Relaxed point defects in TaNa3Sr2O6 (Fddd)

Each is one defect in a periodic cell, named by the atoms that it adds and removes. Nearby atoms may have rearranged, and its site needn't be the most stable one. Unless it was free, the lattice is the bulk crystal's, which may come from another functional.

One O vacancy (Na24O47Sr16Ta8), relaxed in r2SCAN:
95
Lattice="0 -4.8859 -10.3468 6.741 -9.7717 0 0 -19.5435 0" pbc="T T T"
Na 5.879 -30.499 -9.458
Sr 5.899 -15.919 -9.469
Na 2.535 -25.649 -9.396
Sr 5.908 -25.643 -9.439
Sr 2.543 -20.76 -9.448
Na 5.916 -20.765 -9.408
Na 2.538 -15.872 -9.419
Sr 2.539 -10.994 -9.444
O 5.654 -28.117 -9.196
O 2.229 -23.231 -9.191
O 6.162 -23.172 -9.177
O 5.66 -18.352 -9.201
O 2.782 -18.287 -9.194
O 2.297 -13.459 -9.188
O 6.064 -13.42 -9.247
O 2.781 -8.521 -9.186
Ta 0.741 -23.19 -7.87
Ta 4.222 -28.093 -7.756
O 4.215 -26.085 -7.754
O 0.825 -21.217 -7.793
O 4.232 -20.315 -7.782
Na 0.848 -18.269 -7.764
Ta 4.222 -18.319 -7.758
O 4.226 -16.304 -7.76
O 0.861 -15.449 -7.759
Na 4.184 -13.449 -7.757
O 4.23 -10.56 -7.761
O 0.841 -5.64 -7.768
Na 4.249 -23.221 -7.746
Ta 0.863 -13.431 -7.746
O 0.852 -11.415 -7.744
Na 0.845 -8.628 -7.75
O 5.658 -28.06 -6.319
O 6.21 -23.247 -6.309
O 2.787 -18.349 -6.323
O 5.656 -18.297 -6.324
O 6.16 -13.456 -6.347
O 2.309 -13.405 -6.313
O 2.787 -8.587 -6.32
Sr 5.91 -30.531 -6.065
Sr 2.512 -25.68 -6.064
Na 5.889 -25.629 -6.099
Sr 5.866 -20.796 -6.058
Na 2.537 -20.732 -6.112
Sr 2.535 -15.877 -6.065
Na 5.906 -15.877 -6.12
Na 2.537 -10.995 -6.097
Na 0.841 -18.318 -4.252
Sr 4.234 -18.309 -4.271
Sr 0.857 -13.423 -4.264
Sr 4.212 -8.552 -4.27
Sr 0.823 -3.679 -4.257
Na 4.228 -23.199 -4.196
Na 4.198 -13.432 -4.236
Na 0.847 -8.558 -4.222
O 3.954 -25.635 -4.012
O 4.489 -20.75 -3.981
O 0.577 -20.731 -4.014
O 1.096 -15.904 -4.016
O 3.966 -15.84 -4.014
O 0.598 -10.955 -4.012
O 4.458 -11.029 -4.025
O 1.091 -6.142 -4.015
O 5.89 -28.527 -2.587
Na 5.897 -25.639 -2.586
O 2.514 -23.642 -2.569
O 5.909 -22.763 -2.569
Na 2.533 -20.779 -2.605
Ta 5.91 -20.748 -2.571
O 5.915 -18.731 -2.566
O 2.531 -17.891 -2.596
Ta 2.529 -15.876 -2.585
Na 5.904 -15.903 -2.573
O 2.529 -13.87 -2.574
O 5.892 -13.008 -2.584
Na 2.529 -10.976 -2.572
Ta 5.891 -10.998 -2.589
O 2.533 -8.121 -2.571
Ta 2.533 -6.109 -2.577
O 0.591 -20.797 -1.156
O 3.971 -25.668 -1.144
O 4.471 -20.721 -1.13
O 1.094 -15.856 -1.145
O 3.962 -15.917 -1.146
O 0.61 -11.012 -1.13
O 4.458 -10.969 -1.148
O 1.095 -6.081 -1.136
Sr 4.206 -23.189 -0.891
Sr 0.843 -18.328 -0.942
Na 4.225 -18.321 -0.95
Na 0.845 -13.426 -0.922
Sr 4.213 -13.443 -0.894
Na 4.215 -8.554 -0.917
Sr 0.856 -8.547 -0.876
Na 0.84 -3.674 -0.926
